Relaxed structures: amorphous H46B35N14Si5 at 1.932 g/cm³

A learned potential made each cell by melting and quenching, and DFT then relaxed it at 0 K.

A cell of the glass, at a fixed density (B51H67N20Si7), relaxed in r2SCAN+rVV10:
145
Lattice="9.8016 0 0 0 9.8016 0 0 0 9.8016" pbc="T T T"
N 1.842 4.673 0.062
B 3.082 5.403 0.272
H 0.233 7.025 0.427
H 7.199 3.222 0.641
N 4.223 4.418 0.598
Si 4.556 7.541 0.743
B 3.76 2.912 0.811
N 3.025 6.772 0.846
B 4.549 0.515 0.898
H 6.976 1.15 0.928
H 9.48 2.347 0.954
N 5.722 6.337 1.103
N 4.784 1.859 1.198
H 1.698 0.956 1.323
B 1.577 3.991 1.289
N 8.031 5.291 1.303
H 8.354 0.407 1.412
B 5.291 5.002 1.406
N 0.314 6.787 1.422
N 5.053 9.043 1.446
B 7.131 6.5 1.455
B 9.471 5.431 1.646
N 7.423 0.69 1.725
B 7.314 3.84 1.683
N 2.578 2.987 1.822
N 7.654 7.732 1.826
H 9.511 8.979 1.777
H 1.529 9.075 1.751
B 1.872 6.959 1.888
H 5.395 2.139 1.958
B 9.538 2.873 2.037
N 0.38 4.269 1.979
B 9.156 7.871 2.143
B 1.978 1.606 2.295
N 6.006 4.179 2.289
Si 6.6 9.006 2.271
N 1.936 8.435 2.445
N 8.163 3.009 2.629
H 2.934 3.424 2.681
H 1.97 6.193 2.794
H 3.509 4.857 2.907
B 7.522 1.64 2.953
N 0.641 2.023 2.96
N 2.944 0.79 3.195
H 1.187 8.41 3.163
B 3.022 9.186 3.157
H 0.13 1.196 3.273
H 9.371 7.698 3.312
H 6.408 1.71 3.356
H 8.261 3.497 3.524
H 5.114 6.957 3.643
H 8.175 1.05 3.738
B 5.686 4.349 3.676
H 6.38 9.087 3.717
H 0.77 2.566 3.814
H 3.805 8.553 3.788
H 5.018 2.075 3.861
H 9.75 9.632 3.911
B 4.002 4.684 3.97
H 7.644 5.723 4.142
B 5.074 6.041 4.404
H 2.654 6.657 4.401
Si 3.774 1.261 4.64
B 4.869 3.125 4.586
H 0.319 5.342 4.669
B 6.695 5.296 4.729
H 7.379 2.88 4.839
H 1.792 3.881 4.764
H 8.016 7.769 4.755
H 1.657 1.603 4.939
B 3.366 5.895 4.941
B 6.49 3.603 4.976
H 0.904 7.151 5.099
B 9.724 9.605 5.09
H 7.03 0.446 5.251
H 8.775 2.385 5.303
B 2.79 4.229 5.33
N 9.678 4.744 5.357
H 2.537 9.03 5.39
H 8.813 5.178 5.649
B 8.57 8.375 5.597
B 0.994 1.061 5.741
Si 5.213 9.433 5.714
B 3.681 2.821 5.783
B 0.451 8.008 5.772
B 8.051 0.146 5.852
B 6.072 6.312 5.863
H 6.641 7.328 5.933
B 1.508 9.302 5.936
B 9.114 1.573 6.074
B 5.426 3.067 6.247
B 4.356 6.515 6.301
B 6.565 4.606 6.427
H 4.073 7.681 6.433
B 2.807 5.547 6.492
H 5.802 2.008 6.631
Si 0.882 4.098 6.587
H 3.545 2.04 6.67
H 1.868 6.204 6.769
B 0.714 2.175 6.937
H 7.597 4.419 6.988
B 9.173 7.635 7.039
B 3.342 3.925 7.091
H 8.846 6.515 7.246
B 7.968 8.873 7.235
B 1.693 0.618 7.312
H 2.87 0.683 7.397
B 8.009 0.87 7.353
B 5.601 5.758 7.372
B 1.04 8.391 7.414
H 6.974 1.367 7.587
B 5.169 4.101 7.592
B 3.993 5.378 7.671
H 6.932 8.456 7.653
H 1.937 7.725 7.823
B 9.095 2.061 7.861
H 2.647 3.419 7.909
H 6.225 6.29 8.232
Si 4.928 9.698 8.171
H 8.536 2.996 8.308
H 5.358 7.363 8.369
H 3.774 7.705 8.351
B 9.307 8.638 8.419
B 0.787 1.516 8.539
H 5.569 3.555 8.581
Si 0.679 5.122 8.677
H 3.566 5.829 8.705
H 0.721 6.564 8.693
B 0.835 9.632 8.704
B 9.077 0.585 8.765
N 4.653 8.004 8.788
H 6.096 0.321 8.961
H 7.376 4.609 8.994
H 8.304 6.38 9.082
H 3.294 1.328 9.301
H 9.169 4.471 9.301
H 1.354 2.133 9.368
H 9.014 8.019 9.381
N 3.691 0.391 9.466
H 3.274 2.682 9.538
H 4.745 4.278 9.504
B 8.158 5.3 9.54
H 2.878 9.567 9.483
H 1.363 9.262 9.711
H 8.504 0.688 9.755

A cell of the glass, at a fixed density (B52H69N21Si8), relaxed in r2SCAN+rVV10:
150
Lattice="9.9627 0 0 0 9.9627 0 0 0 9.9627" pbc="T T T"
H 3.325 5.794 0.143
H 2.911 8.657 0.053
H 4.282 2.865 0.214
Si 5.554 7.324 0.245
N 4.682 0.077 0.346
B 3.221 4.613 0.332
B 0.4 2.906 0.407
B 2.02 2.048 0.49
H 8.332 1.237 0.608
B 0.664 0.996 0.662
N 6.232 1.908 0.843
N 6.771 6.275 0.946
B 3.638 9.036 0.941
B 2.037 3.685 1.051
H 0.474 8.054 1.086
N 8.35 8.758 1.203
B 5.598 0.782 1.329
B 9.184 1.685 1.287
H 6.989 2.341 1.347
H 0.466 5.389 1.325
H 2.001 6.799 1.307
H 8.158 3.957 1.487
N 4.478 7.841 1.548
B 9.145 3.31 1.658
H 5.652 3.793 1.737
B 0.573 4.252 1.679
B 1.919 0.929 1.832
H 7.727 9.338 1.757
B 9.554 8.182 1.903
B 2.712 2.407 2.032
N 2.744 9.624 2.072
H 3.89 2.364 2.186
N 2.128 6.803 2.317
H 2.159 8.794 2.269
B 0.273 0.745 2.4
Si 7.62 6.537 2.425
H 8.986 1.171 2.502
N 5.741 0.207 2.601
N 9.255 6.835 2.587
B 3.591 6.944 2.648
B 1.767 3.639 2.794
Si 5.474 4.578 2.923
H 3.265 9.825 2.933
Si 0.758 6.024 3.049
N 0.081 9.269 2.976
B 0.072 3.288 3.077
Si 5.274 8.558 3.128
B 1.34 1.947 3.233
H 7.791 4.245 3.211
N 4.312 5.763 3.225
N 6.662 7.603 3.318
N 7.151 5.035 3.388
H 0.899 8.961 3.504
H 2.368 4.323 3.56
H 3.667 7.805 3.555
H 3.597 1.266 3.716
H 7.51 2.513 3.741
H 9.326 9.313 3.706
H 3.91 3.259 3.78
B 5.859 0.773 3.995
H 9.56 3.587 4.1
H 7.167 7.903 4.146
H 1.651 1.622 4.338
N 4.74 3.631 4.273
H 8.032 9.621 4.31
H 7.235 5.267 4.383
B 4.29 1.036 4.623
B 6.945 1.943 4.619
Si 4.017 5.221 4.868
B 4.97 9.419 4.905
B 7.312 0.271 5.016
B 5.283 2.403 4.989
H 8.542 4.451 5.096
B 0.793 6.043 5.062
H 2.921 7.701 5.179
H 8.306 7.203 5.255
H 1.24 3.315 5.455
H 0.298 8.886 5.528
H 5.721 6.769 5.558
H 2.445 9.718 5.637
B 9.331 5.025 5.733
B 3.565 0.103 5.812
H 9.046 2.017 5.84
B 9.213 6.727 5.842
B 2.127 7.134 5.841
B 2.291 5.406 5.892
N 5.248 5.931 5.886
B 7.947 1.604 5.981
B 0.994 4.357 5.952
B 0.494 7.808 6
B 3.988 1.798 6.126
H 6.773 7.965 6.086
B 6.355 9.083 6.077
H 3.164 2.65 6.233
B 6.575 2.68 6.198
H 6.732 3.844 6.378
B 4.739 9.095 6.589
B 7.578 0.11 6.732
H 1.619 0.771 6.666
H 0.177 1.606 6.738
H 4.404 8.049 6.993
H 8.553 9.489 7.054
B 9.767 4.297 7.197
B 8.77 5.671 7.168
B 4.177 0.598 7.33
N 1.021 1.35 7.261
B 5.34 1.899 7.348
B 2.525 6.399 7.321
B 1.583 7.812 7.331
H 7.613 5.727 7.382
B 7.044 1.586 7.462
H 1.524 2.202 7.505
H 9.333 3.259 7.533
Si 4.868 5.695 7.504
H 4.387 4.329 7.586
B 1.56 4.861 7.64
B 9.768 7.165 7.636
B 5.909 0.049 7.684
H 2.022 8.824 7.747
H 3.592 6.641 7.918
H 7.876 7.963 8.09
H 3.406 0.575 8.229
H 0.75 0.813 8.159
H 5.037 2.618 8.235
H 2.189 4.04 8.229
H 7.212 3.988 8.326
H 7.573 2.021 8.425
B 9.934 5.532 8.419
B 1.305 6.501 8.495
N 8.751 7.873 8.615
N 5.728 6.246 8.853
H 4.728 8.31 8.974
H 7.852 0.243 9.065
H 0.09 3.112 9.248
B 5.505 9.256 9.237
N 7.225 4.263 9.298
H 8.562 7.136 9.303
H 1.211 9.281 9.423
N 0.468 0.004 9.511
H 2.651 1.815 9.47
H 9.489 5.385 9.508
H 5.211 4.093 9.6
H 1.608 6.822 9.591
B 6.704 5.488 9.68
Si 8.848 9.376 9.664
H 4.158 0.782 9.782
H 6.23 2.176 9.834
H 7.979 3.826 9.812
N 4.303 3.843 9.943
H 6.469 8.687 9.9

A cell of the glass, at a fixed density (B52H67N21Si7), relaxed in r2SCAN+rVV10:
147
Lattice="9.875 0 0 0 9.875 0 0 0 9.875" pbc="T T T"
B 4.213 7.691 0.015
B 2.73 5.627 0.065
B 8.73 3.103 0.341
H 8.041 4.126 0.366
H 7.283 9.24 0.408
B 8.072 0.243 0.512
B 3.966 4.588 0.601
B 5.618 6.886 0.565
H 3.952 8.68 0.597
H 1.728 5.504 0.68
B 1.23 0.33 0.752
B 1.503 2.037 0.831
B 5.521 5.205 0.8
B 5.005 1.187 0.868
B 7.611 1.846 0.999
H 2.656 2.238 0.968
B 4.096 6.238 1.05
H 1.485 7.541 1.116
H 6.486 2.19 1.172
H 4.524 2.2 1.262
Si 0.084 7.855 1.288
H 2.096 9.555 1.255
B 0.382 3.118 1.444
H 3.565 3.79 1.379
N 8.928 6.429 1.378
H 6.287 7.472 1.358
B 9.559 9.694 1.421
H 6.252 4.708 1.592
H 5.556 9.198 1.577
N 5.245 0.233 1.903
B 0.327 1.452 2.002
B 8.779 2.509 2.005
H 0.699 4.13 1.969
B 8.434 0.833 2.136
H 3.751 6.522 2.116
H 1.628 6.267 2.446
H 6.197 3.248 2.578
H 5.87 5.764 2.746
H 3.209 8.261 2.75
H 3.729 3.908 2.824
B 8.438 6.341 2.785
H 7.807 8.33 2.769
H 8.438 3.131 2.916
H 2.852 0.878 3.031
H 7.851 0.508 3.145
H 1.261 8.997 3.181
B 5.09 0.138 3.302
H 0.713 1.532 3.322
N 8.021 7.554 3.383
N 6.304 3.227 3.597
H 6.931 2.432 3.719
N 8.378 5.1 3.655
N 5.838 5.636 3.765
B 3.732 8.13 3.826
N 5.142 8.662 3.829
N 3.829 3.918 3.868
Si 1.881 6.245 3.875
B 4.369 5.447 4.132
H 6.085 6.57 4.125
B 3.11 0.851 4.198
B 6.972 4.609 4.162
N 3.526 6.555 4.227
H 9.468 9.872 4.181
N 4.689 1.282 4.346
B 4.961 2.878 4.327
N 1.433 4.55 4.278
B 2.428 3.548 4.359
B 1.334 8.848 4.364
B 0.702 1.575 4.634
Si 9.627 4.477 4.624
N 0.923 7.371 4.719
N 2.787 9.255 4.739
N 2.167 2.062 4.847
B 7.757 7.694 4.837
H 5.464 8.617 4.786
N 0.271 0.1 4.951
H 8.568 2.323 5.04
H 7.529 9.851 5.028
N 9.518 2.684 5.165
H 6.775 7.185 5.268
H 7.043 4.408 5.355
H 8.584 6.967 5.378
H 5.071 3.182 5.457
H 5.172 5.204 5.641
N 7.893 9.079 5.584
B 5.263 0.861 5.701
H 2.964 9.15 5.741
B 0.044 7.069 5.814
H 2.344 2.083 5.87
B 9.323 9.353 6.141
H 4.973 9.658 6.077
H 9.643 2.684 6.204
N 9.699 5.476 6.158
H 5.304 7.889 6.204
H 2.798 4.31 6.3
H 6.396 2.492 6.416
H 2.672 7.14 6.355
H 7.271 9.068 6.443
N 6.22 1.496 6.511
H 8.837 5.418 6.716
H 0.581 5.148 6.781
B 5.037 5.432 6.791
N 9.789 8.13 6.833
H 9.114 0.451 7.095
H 3.602 1.18 7.098
H 7.396 6.579 7.094
B 5.048 7.189 7.105
B 3.389 4.866 7.175
B 3.309 6.689 7.232
H 1.324 2.52 7.278
H 4.698 2.9 7.255
H 7.143 3.988 7.634
B 6.367 6.286 7.607
H 8.814 3.32 7.668
B 4.697 3.975 7.703
H 3.792 9.053 7.815
B 6.21 4.652 7.929
H 1.656 9.578 7.897
Si 6.437 0.605 8.105
H 1.246 5.478 8.055
B 4.064 7.934 8.209
B 0.89 1.984 8.277
B 2.393 5.622 8.264
B 9.307 0.863 8.366
B 9.199 2.576 8.518
Si 9.62 7.954 8.518
Si 3.493 0.808 8.557
H 6.934 2.206 8.706
H 9.169 5.22 8.722
B 1.571 0.524 8.82
B 3.364 4.204 8.846
B 5.703 7.502 8.765
H 6.469 8.398 8.784
H 2.803 3.17 8.912
H 0.441 6.746 8.928
H 8.23 7.423 8.94
B 2.801 7.123 8.953
H 1.938 7.892 9.124
B 7.908 1.625 9.185
N 5.035 0.904 9.271
B 5.257 4.116 9.344
B 6.426 5.788 9.305
H 0.892 4.217 9.361
B 0.562 3.124 9.596
B 9.819 9.582 9.573
H 5.699 3.086 9.656
Si 8.323 5.777 9.767

A cell of the glass, at a fixed density (B51H68N21Si8), relaxed in r2SCAN+rVV10:
148
Lattice="9.9284 0 0 0 9.9284 0 0 0 9.9284" pbc="T T T"
H 4.384 0.93 0.038
H 6.215 6.889 0.011
H 8.524 7.232 0.025
B 2.995 7.871 0.038
H 9.084 2.482 0.506
B 4.456 5.806 0.488
N 5.974 6.028 0.515
H 4.91 8.561 0.615
B 8.747 4.948 0.837
H 1.075 5.804 0.821
B 2.392 2.17 0.945
H 8.671 9.81 0.955
B 4.156 1.334 1.127
N 3.874 2.864 1.144
H 7.145 3.175 1.098
B 8.645 6.717 1.055
H 0.985 9.42 1.232
H 2.696 1.006 1.3
N 2.426 7.672 1.323
B 0.112 5.793 1.498
B 7.109 5.79 1.545
B 7.678 4.04 1.702
N 3.65 5.45 1.69
H 7.426 1.332 1.981
B 1.603 8.777 2.01
Si 5.307 8.964 1.956
H 0.008 1.251 2.073
Si 0.739 2.517 2.053
B 2.853 6.615 2.156
N 6.971 8.679 2.165
N 4.756 0.629 2.262
B 9.481 4.143 2.316
B 7.682 7.377 2.303
Si 3.977 3.954 2.471
B 9.519 7.112 2.474
H 5.616 4.153 2.576
H 5.074 7.011 2.678
H 2.312 9.54 2.681
Si 7.517 0.225 2.938
B 6.671 4.701 2.897
N 0.547 8.168 3.023
N 4.62 7.818 3.134
H 8.927 9.916 3.167
B 0.179 5.665 3.257
B 7.929 3.631 3.39
H 0.014 8.973 3.369
B 7.011 6.386 3.506
H 2.1 4.533 3.613
N 1.54 2.328 3.716
H 7.717 2.531 3.714
B 3.331 7.092 3.667
H 2.004 1.416 3.768
Si 4.693 1.162 3.913
B 8.673 6.305 3.922
B 2.438 3.489 4.115
B 9.19 4.547 4.086
B 4.127 3.032 4.15
H 4.642 5.424 4.239
H 2.475 8.907 4.216
H 9.061 1.372 4.374
H 0.792 2.264 4.422
B 7.439 4.93 4.398
Si 1.101 7.069 4.365
H 5.022 3.748 4.458
H 3.564 0.449 4.575
B 6.509 0.604 4.632
N 4.118 6.192 4.641
N 6.474 7.295 4.55
B 5.105 7.455 4.577
H 6.133 1.775 4.724
N 2.631 8.006 4.681
H 8.798 6.944 4.896
H 5.578 9.781 4.864
H 8.861 8.636 5.022
H 9.756 4.168 5.058
H 1.34 0.027 5.196
H 2.07 3.734 5.358
H 6.949 7.177 5.426
B 9.048 1.06 5.509
H 4.765 8.306 5.508
B 3.276 3.273 5.634
H 2.144 5.686 5.658
H 0.557 7.182 5.712
N 6.892 4.969 5.759
H 8.171 3.206 5.899
B 3.341 5.804 5.889
B 3.489 8.21 5.94
B 0.535 0.286 6.027
H 0.776 2.866 5.964
B 8.909 9.282 6.008
B 7.412 0.604 6.089
H 3.063 2.276 6.249
H 7.462 5.606 6.339
B 0.216 1.949 6.431
N 3.857 4.459 6.422
H 3.436 9.288 6.441
B 8.419 2.262 6.533
H 6.626 8.123 6.627
Si 5.656 4.351 6.697
H 9.398 6.296 6.732
N 3.496 6.982 6.889
B 7.408 8.944 6.937
H 4.905 2.19 6.96
N 5.767 2.717 7.013
H 3.412 4.432 7.349
B 6.919 1.869 7.373
H 2.593 7.085 7.366
H 1.302 8.361 7.368
B 0.427 9.166 7.4
B 1.053 0.944 7.519
N 8.805 6.685 7.461
B 8.811 8.198 7.517
H 5.387 0.078 7.703
B 6.571 0.259 7.672
H 2.22 1.117 7.688
H 6.563 6.074 7.916
N 5.634 5.623 7.992
B 9.883 2.228 8.128
B 4.582 6.899 8.053
H 5.233 7.889 8.099
B 8.141 2.647 8.234
H 9.137 6.279 8.335
H 7.918 3.805 8.36
H 3.475 9.163 8.365
H 0.529 3.203 8.472
H 1.832 3.782 8.482
H 4.138 2.676 8.562
B 7.641 9.07 8.668
B 9.464 8.926 8.904
B 0.218 0.63 9.044
N 2.415 4.452 8.992
B 7.271 1.232 9.058
H 3.003 6.059 9.069
N 2.906 8.995 9.177
H 6.938 8.349 9.306
B 5.646 4.916 9.369
N 3.768 6.694 9.383
H 2.299 9.762 9.412
B 8.885 1.813 9.483
Si 3.892 3.712 9.543
H 6.268 3.912 9.479
H 8.912 4.619 9.642
H 0.133 8.163 9.579
B 8.613 0.183 9.748
H 2.22 2.137 9.701
H 1.783 4.838 9.701
H 1.033 0.63 9.885
H 6.425 1.457 9.864

A cell of the glass, at a fixed density (B51H67N20Si7), relaxed in r2SCAN+rVV10:
145
Lattice="9.8016 0 0 0 9.8016 0 0 0 9.8016" pbc="T T T"
B 9.063 2.403 0.002
H 1.399 1.145 0.064
N 4.549 2.575 0.087
H 9.101 7.411 0.062
H 4.473 9.397 0.123
B 8.515 0.772 0.167
H 1.822 8.55 0.167
H 4.862 3.523 0.311
B 4.34 5.61 0.399
B 7.44 2.213 0.525
H 0.542 5.566 0.481
B 4.089 7.383 0.476
B 0.376 1.324 0.655
B 2.301 7.635 0.739
B 8.303 3.754 0.784
B 1.575 6.001 0.882
H 3.467 0.534 1.004
H 2.727 3.821 0.958
B 2.896 4.973 1.02
H 0.201 8.802 0.984
Si 7.15 6.352 1.104
H 1.155 3.477 1.282
H 7.201 8.721 1.265
B 9.488 9.774 1.364
B 0.16 2.9 1.47
B 5.246 6.562 1.47
Si 4.13 1.723 1.585
B 7.785 9.698 1.606
H 5.577 0.966 1.728
B 6.761 1.369 1.899
H 6.176 3.828 1.979
B 7.117 3.13 2.059
B 1.358 7.168 2.111
H 5.204 8.898 2.082
B 4.185 5.234 2.221
H 0.229 7.466 2.237
B 4.52 7.95 2.16
B 8.8 3.945 2.397
H 9.503 5.064 2.443
B 2.678 8.268 2.41
B 0.359 1.215 2.459
H 2.395 9.407 2.492
H 4.608 4.157 2.56
B 2.082 5.582 2.564
H 1.455 1.059 2.862
H 1.425 4.732 3.039
Si 8.154 5.76 3.015
B 8.985 9.715 2.979
B 4.929 6.531 3.139
B 7.4 0.423 3.202
H 4.785 0.26 3.269
B 9.68 2.754 3.251
H 2.542 3.453 3.41
B 6.852 2.063 3.479
B 2.13 7.033 3.615
B 3.734 7.674 3.645
H 9.322 8.759 3.601
Si 3.712 2.659 3.735
B 3.44 5.972 3.708
H 5.942 6.275 3.73
B 8.12 3.164 3.791
H 6.741 9.411 3.765
B 8.69 1.424 3.916
H 2.704 0.451 3.998
H 0.74 3.142 3.95
H 8.896 6.499 4.058
N 5.511 2.143 4.2
B 4.832 0.736 4.36
N 3.274 1.11 4.521
H 5.769 4.332 4.503
H 3.966 8.382 4.545
H 1.421 7.166 4.562
H 8.116 3.733 4.84
H 3.442 5.379 4.798
H 5.689 7.111 4.942
H 9.026 1.19 5.027
B 5.505 3.338 5.149
H 7.912 8.037 5.226
H 2.849 1.203 5.439
H 0.279 8.788 5.445
N 3.978 3.411 5.5
H 0.641 5.398 5.588
H 2.497 8.986 5.633
H 1.229 3.498 5.724
H 8.225 5.43 5.66
Si 5.567 9.333 5.755
H 3.005 6.958 5.887
N 5.858 7.535 5.861
H 8.237 2.488 6.02
H 6.176 3.316 6.118
B 3.68 4.725 6.076
H 3.717 2.712 6.201
H 5.772 5.098 6.212
B 7.364 7.299 6.185
B 1.106 4.541 6.291
B 8.187 8.912 6.253
N 9.627 8.953 6.34
N 7.115 0.112 6.358
N 8.024 6.028 6.455
N 4.912 5.375 6.691
B 3.017 8.783 6.7
H 0.23 0.787 6.8
N 3.32 7.262 6.811
N 2.462 4.98 6.924
B 4.855 6.892 6.921
N 4.351 9.479 6.94
N 7.987 2.435 7.023
B 6.927 1.307 7.085
H 7.452 3.295 7.201
H 7.66 8.01 7.185
N 0.775 1.558 7.265
B 4.42 0.949 7.537
N 0.189 4.349 7.613
H 2.639 4.259 7.64
H 4.988 4.924 7.614
B 0.564 8.52 7.58
B 1.95 0.933 7.741
N 5.693 1.658 7.723
N 1.962 9.232 7.722
Si 9.089 5.915 7.822
B 2.404 6.363 7.759
N 0.868 6.923 7.822
N 3.22 1.541 8.021
Si 9.512 2.663 7.963
H 5.329 7.086 7.988
H 4.033 3.624 8.103
H 0.825 4.451 8.422
H 4.575 8.655 8.462
H 9.716 8.841 8.524
H 7.02 4.688 8.691
H 2.281 8.979 8.663
B 3.427 2.816 8.752
H 0.806 7.043 8.837
H 7.352 7.483 8.828
H 8.245 0.206 8.95
H 2.361 3.25 9.119
B 5.733 1.813 9.209
B 8.213 6.819 9.347
H 6.724 2.688 9.401
H 5.066 4.983 9.505
B 2.886 6.278 9.528
N 4.749 8.517 9.478
B 7.778 5.025 9.587
H 5.768 8.468 9.587
H 5.885 0.742 9.685
